Relaxed structures: In0.125Ga0.875As0.1875Sb0.8125/In0.125Al0.1875Ga0.6875As0.125Sb0.875 on GaSb(001)

Each layer is strained to the substrate's lattice, and an alloy is one quasirandom cell.

Bulk In0.125Al0.1875Ga0.6875As0.125Sb0.875, strained in its (001) plane (3 Al, 2 As, 11 Ga, 2 In and 14 Sb atoms), relaxed in r2SCAN+rVV10:
32
Lattice="8.6394 0 0 0 8.6394 0 0 0 12.236" pbc="T T T"
Ga 4.302 8.635 0.748
Ga 4.391 4.336 0.823
Ga 8.56 4.361 0.839
In 0.02 8.624 0.777
As 6.456 4.434 2.232
Sb 2.175 4.334 2.32
Sb 6.372 8.535 2.327
Sb 2.266 8.623 2.409
Ga 2.187 2.184 3.846
In 6.464 2.278 3.754
Al 6.356 6.353 3.837
Ga 2.272 6.449 3.93
As 4.334 6.439 5.35
Sb 8.625 6.446 5.317
Sb 0.073 2.175 5.394
Sb 4.256 2.179 5.429
Ga 4.306 4.423 6.821
Ga 4.317 8.524 6.808
Ga 0.023 4.332 6.898
Al 0.006 8.612 6.876
Sb 2.194 4.348 8.389
Sb 6.454 4.332 8.353
Sb 2.184 8.609 8.421
Sb 6.457 8.633 8.382
Ga 2.193 2.193 9.926
Ga 6.442 2.181 9.894
Al 6.456 6.468 9.918
Ga 2.182 6.448 9.95
Sb 8.619 2.268 11.419
Sb 0 6.386 11.403
Sb 4.334 2.182 11.498
Sb 4.314 6.466 11.489

A superlattice of the two layers (4 Al, 9 As, 36 Ga, 8 In and 39 Sb atoms), relaxed in r2SCAN:
96
Lattice="8.6394 0 0 0 8.6394 0 0 0 36.4981" pbc="T T T"
Ga 4.361 8.52 0.724
In 8.607 8.601 0.688
Ga 0.002 4.322 0.753
Ga 4.329 4.407 0.799
Sb 2.225 0.038 2.277
Sb 2.134 4.282 2.275
Sb 6.516 4.343 2.328
Sb 6.427 8.599 2.39
Ga 2.081 2.16 3.839
Ga 6.555 2.169 3.857
In 2.072 6.481 3.95
Ga 6.562 6.456 3.935
Sb 4.314 2.166 5.31
As 8.638 2.151 5.27
As 8.537 6.482 5.419
Sb 4.408 6.472 5.469
Ga 8.61 0.024 6.701
Ga 8.612 4.291 6.694
Ga 4.329 0.054 6.891
Ga 4.326 4.265 6.882
Sb 2.101 0.023 8.307
Sb 6.523 0.041 8.341
Sb 2.115 4.299 8.289
Sb 6.507 4.28 8.322
Ga 2.149 6.471 9.794
Ga 6.478 6.473 9.803
Ga 2.058 2.174 9.868
Ga 6.578 2.171 9.89
Sb 4.327 2.14 11.33
As 8.631 2.241 11.258
Sb 8.638 6.402 11.295
Sb 4.31 6.495 11.364
Ga 8.618 4.201 12.75
In 8.634 0.116 12.798
Ga 4.326 0.028 12.939
Ga 4.336 4.29 12.854
Sb 2.122 4.2 14.28
Sb 6.512 4.288 14.364
Sb 6.452 0.019 14.515
Sb 2.192 0.13 14.487
In 2.053 6.409 15.94
Ga 6.553 6.427 15.94
Ga 6.555 2.206 16.003
Ga 2.075 2.254 16.05
As 8.611 2.294 17.429
As 8.524 6.362 17.415
Sb 4.337 2.219 17.493
Sb 4.392 6.438 17.471
In 8.628 8.626 18.806
Ga 8.54 4.364 18.898
Ga 4.317 8.637 18.917
Ga 4.418 4.342 19.055
Sb 2.142 4.35 20.435
As 6.5 4.428 20.396
Sb 6.404 8.548 20.462
Sb 2.224 8.611 20.494
Ga 2.163 2.18 21.94
In 6.491 2.276 21.903
Al 6.382 6.363 21.967
Ga 2.247 6.457 22.048
Sb 0.088 2.174 23.537
Sb 4.244 2.179 23.521
As 4.332 6.445 23.451
Sb 8.627 6.452 23.465
Ga 4.303 4.423 24.925
Ga 4.316 8.528 24.913
Ga 0.027 4.332 25.032
Al 0.011 8.616 25.01
Sb 2.199 4.349 26.512
Sb 6.45 4.33 26.473
Sb 2.19 8.612 26.536
Sb 6.457 8.638 26.495
Ga 2.196 2.189 28.045
Ga 6.446 2.177 28.019
Al 6.466 6.475 28.031
Ga 2.183 6.455 28.063
Sb 0.009 6.396 29.528
Sb 4.336 2.172 29.611
Sb 8.626 2.261 29.55
Sb 4.318 6.483 29.586
Ga 4.396 4.346 31.128
Ga 4.304 8.632 31.109
Ga 8.575 4.364 31.198
In 0.034 8.623 31.165
As 6.436 4.447 32.545
Sb 2.22 4.328 32.658
Sb 6.367 8.52 32.696
Sb 2.289 8.62 32.799
In 6.432 2.299 34.06
Ga 2.239 2.199 34.224
Al 6.329 6.323 34.194
Ga 2.322 6.421 34.295
Sb 8.629 6.345 35.585
Sb 0.053 2.259 35.652
Sb 4.305 2.184 35.841
As 4.352 6.413 35.781
